Relaxed surfaces of NbZn2Li4GaS8 (P-42m)

Miller indices refer to the conventional cell with roughly a = 5.5 Å, c = 11.2 Å. A slab's termination, or an adsorbate's site, needn't be the most stable one. Unless it was free, the lattice is the bulk crystal's, which may come from another functional.

A (111) slab (3 Ga, 12 Li, 3 Nb, 24 S and 6 Zn atoms), relaxed in r2SCAN with the first 18 atoms held:
48
Lattice="7.6425 0 0 3.8213 11.9242 0 0 0 25.5677" pbc="T T F"
S 3.821 10.131 10.938
S 7.643 10.107 11.01
Li 5.732 11.758 11.529
Li 9.553 11.758 11.529
S 5.77 6.994 11.934
S 9.515 6.994 11.934
Zn 3.821 8.25 12.359
Nb 7.643 8.25 12.359
S 3.821 3.561 12.745
S 7.643 3.534 12.825
Li 1.911 4.743 13.189
Li 5.732 4.743 13.189
S 1.869 0.417 13.743
S 5.774 0.417 13.743
Zn 3.821 1.676 14.169
Ga 7.643 1.676 14.169
S 3.821 8.882 14.629
S 7.643 8.906 14.558
S 3.821 11.302 7.609
S 5.724 8.193 8.142
S 9.561 8.193 8.142
Li 1.865 3.403 8.44
Li 5.777 3.403 8.44
Nb 3.821 9.451 8.692
Zn 7.643 8.988 8.939
S 3.821 4.625 9.124
S 7.643 4.69 9.089
Li 5.729 6.019 9.391
Li 9.556 6.019 9.391
S 1.959 1.622 10.013
S 5.683 1.622 10.013
Ga 3.821 2.828 10.574
Zn 7.643 2.86 10.568
Li 5.668 10.448 15.168
Li 9.617 10.448 15.168
Zn 7.643 6.797 15.393
S 1.91 5.653 15.637
S 5.732 5.653 15.637
Nb 3.821 7.003 15.985
S 7.643 2.272 16.41
S 3.821 2.291 16.507
Li 1.888 3.494 16.709
Li 5.755 3.494 16.709
Ga 3.821 0.208 17.224
Zn 7.643 0.182 17.238
S 5.786 10.97 17.554
S 9.499 10.97 17.554
S 3.821 7.727 17.999

A (111) slab (3 Ga, 12 Li, 3 Nb, 24 S and 6 Zn atoms), relaxed in r2SCAN with the first 16 atoms held:
48
Lattice="7.6425 0 0 3.8213 11.9242 0 0 0 25.0856" pbc="T T F"
S 1.953 1.642 11.01
S 5.69 1.642 11.01
Ga 3.821 2.901 11.436
Zn 7.643 2.901 11.436
S 3.821 10.131 11.825
S 7.643 10.107 11.896
Li 5.732 11.758 12.415
Li 9.553 11.758 12.415
S 5.77 6.994 12.821
S 9.515 6.994 12.821
Zn 3.821 8.25 13.246
Nb 7.643 8.25 13.246
S 3.821 3.561 13.632
S 7.643 3.534 13.711
Li 1.911 4.743 14.076
Li 5.732 4.743 14.076
S 1.863 3.062 7.215
S 5.779 3.062 7.215
Zn 3.821 3.71 8.189
Ga 7.643 3.743 8.173
S 3.821 11.361 8.421
S 7.643 11.668 8.485
Li 1.901 1.022 8.613
Li 5.742 1.022 8.613
S 5.736 8.281 9.109
S 9.549 8.281 9.109
Zn 7.643 9.64 9.292
Nb 3.821 9.48 9.555
S 7.643 4.838 10.107
S 3.821 4.804 10.187
Li 5.717 6.13 10.213
Li 9.568 6.13 10.213
S 1.858 0.401 14.675
S 5.785 0.401 14.675
Ga 7.643 1.7 15.137
Nb 3.821 6.393 15.174
Zn 3.821 1.592 15.253
S 7.643 8.769 15.506
S 3.821 8.675 15.596
Li 5.681 10.341 15.81
Li 9.604 10.341 15.81
Zn 7.643 6.488 15.982
S 2.048 5.621 16.431
S 5.594 5.621 16.431
S 7.643 2.355 17.262
S 3.821 1.952 17.462
Li 2.036 3.321 17.526
Li 5.606 3.321 17.526

A (110) slab (3 Ga, 12 Li, 3 Nb, 24 S and 6 Zn atoms), relaxed in r2SCAN with the first 24 atoms held:
48
Lattice="7.6425 0 0 0 11.2953 0 0 0 26.248" pbc="T T F"
S 0 1.326 11.215
S 3.821 6.977 11.211
S 3.821 1.326 11.291
Li 1.911 3.057 11.253
Li 5.732 3.057 11.253
S 0 6.977 11.295
Li 1.911 8.239 11.253
Li 5.732 8.239 11.253
Zn 0 0 13.164
Nb 3.821 0 13.164
S 1.869 4.319 13.164
S 5.774 4.319 13.164
Ga 0 5.648 13.164
Zn 3.821 5.648 13.164
S 1.948 9.969 13.164
S 5.694 9.969 13.164
S 3.821 1.326 15.037
S 0 6.977 15.033
S 0 1.326 15.112
Li 1.911 3.057 15.074
Li 5.732 3.057 15.074
S 3.821 6.977 15.116
Li 1.911 8.239 15.074
Li 5.732 8.239 15.074
Li 1.87 5.34 7.176
Li 5.772 5.34 7.176
S 0 6.757 7.324
S 3.821 6.729 7.401
Li 1.894 8.047 7.618
Li 5.748 8.047 7.618
S 0 1.32 7.669
S 1.959 4.23 9.247
S 5.683 4.23 9.247
S 1.913 9.88 9.24
S 5.73 9.88 9.24
Nb 0 11.271 9.337
Zn 0 5.588 9.411
Ga 3.821 5.556 9.421
Zn 3.821 10.9 9.792
Zn 0 5.287 16.533
Ga 3.821 5.293 16.541
Zn 3.821 10.864 16.621
Nb 0 11.204 16.986
S 1.903 9.828 17.057
S 5.74 9.828 17.057
S 1.959 4.288 17.181
S 5.683 4.288 17.181
S 0 1.275 18.634

A (001) slab (1 Ga, 4 Li, 1 Nb, 8 S and 2 Zn atoms), relaxed in r2SCAN with the first 4 atoms held:
16
Lattice="5.4041 0 0 0 5.4041 0 0 0 24.3446" pbc="T T F"
S 1.381 1.381 11.31
S 4.023 4.023 11.31
Li 2.702 0 12.572
Li 0 2.702 12.572
Li 1.791 0.862 8.137
Li 4.542 3.613 8.137
S 4.013 1.391 8.588
S 1.401 4.003 8.555
Zn 5.349 0.055 10.098
Ga 2.671 2.733 10.066
S 4.058 1.347 14.064
S 1.346 4.058 14.063
Nb 0 0 15.432
Zn 2.702 2.702 15.474
S 1.295 1.295 16.73
S 4.109 4.109 16.73

A (101) slab (6 Ga, 24 Li, 6 Nb, 48 S and 12 Zn atoms), relaxed in r2SCAN:
96
Lattice="10.8082 0 0 0 12.5215 0 0 0 29.4046" pbc="T T F"
S 3.271 2.963 7.959
S 6.656 9.643 7.982
Li 1.014 2.128 8.146
S 1.355 9.393 8.088
S 9.312 2.958 8.236
Li 7.988 7.488 8.489
Li 2.649 7.422 8.625
Li 5.091 1.76 8.652
S 6.727 5.686 8.911
S 9.787 11.932 8.975
S 4.086 11.871 9.292
S 1.414 5.712 9.489
Zn 8.131 10.504 9.521
Zn 10.66 4.071 9.633
Ga 7.746 3.892 9.652
Nb 5.318 10.125 9.787
Nb 0.186 10.157 9.772
Ga 2.818 3.886 9.917
S 6.621 2.068 10.394
S 9.388 8.499 10.366
Li 8.912 1.38 10.452
S 4.083 8.279 10.469
S 1.216 2.264 10.617
Li 5.521 6.216 10.783
Li 2.645 0.439 11.103
Li 10.735 6.401 11.158
S 9.304 4.544 11.531
S 6.825 10.826 11.476
S 4.146 4.552 11.613
S 1.399 10.798 11.644
Zn 2.749 9.017 12.223
Zn 5.407 2.7 12.297
Zn 8.084 9.003 12.333
Zn 10.725 2.765 12.536
S 9.328 0.955 12.841
S 6.759 7.176 12.902
S 3.923 1.006 12.955
S 1.338 7.267 12.995
Li 2.715 5.109 13.335
Li 5.408 11.847 13.41
Li 8.129 5.094 13.466
Li 0 11.826 13.512
S 4.153 9.627 14.029
S 6.758 3.349 14.094
S 9.482 9.643 14.086
S 1.359 3.453 14.197
Ga 8.06 1.563 14.649
Nb 5.418 7.818 14.654
Ga 2.656 1.629 14.755
Nb 0.014 7.896 14.751
S 6.763 12.261 15.208
S 4.078 6.071 15.319
S 1.354 12.365 15.31
S 9.557 6.086 15.376
Li 5.404 3.887 15.893
Li 2.725 10.62 15.938
Li 0.004 3.867 15.995
Li 8.12 10.605 16.07
S 9.327 2.186 16.449
S 6.742 8.446 16.41
S 1.355 8.538 16.503
S 3.923 2.237 16.563
Zn 5.321 0.428 16.869
Zn 0.003 0.493 17.108
Zn 2.68 6.711 17.071
Zn 8.153 6.696 17.182
S 6.803 4.915 17.761
S 9.55 11.162 17.792
S 1.421 4.888 17.928
S 3.9 11.17 17.874
Li 5.331 9.312 18.247
Li 8.049 2.754 18.301
Li 0.117 9.498 18.622
S 6.62 0.928 18.787
S 9.487 7.435 18.936
S 1.217 1.125 19.01
Li 3.508 1.812 18.953
S 3.984 7.215 19.039
Ga 8.222 11.828 19.487
Nb 5.59 5.557 19.632
Nb 10.722 5.588 19.618
Zn 5.255 11.643 19.772
Ga 2.342 11.822 19.753
Zn 2.727 5.21 19.884
S 6.818 10.001 19.915
S 9.49 3.843 20.113
S 4.383 3.782 20.43
S 1.323 10.028 20.493
Li 10.495 1.432 20.753
Li 8.053 8.292 20.78
Li 2.584 8.226 20.916
S 3.908 0.235 21.169
Li 6.418 1.064 21.259
S 6.759 6.32 21.317
S 8.675 0.229 21.446
S 1.252 6.07 21.423
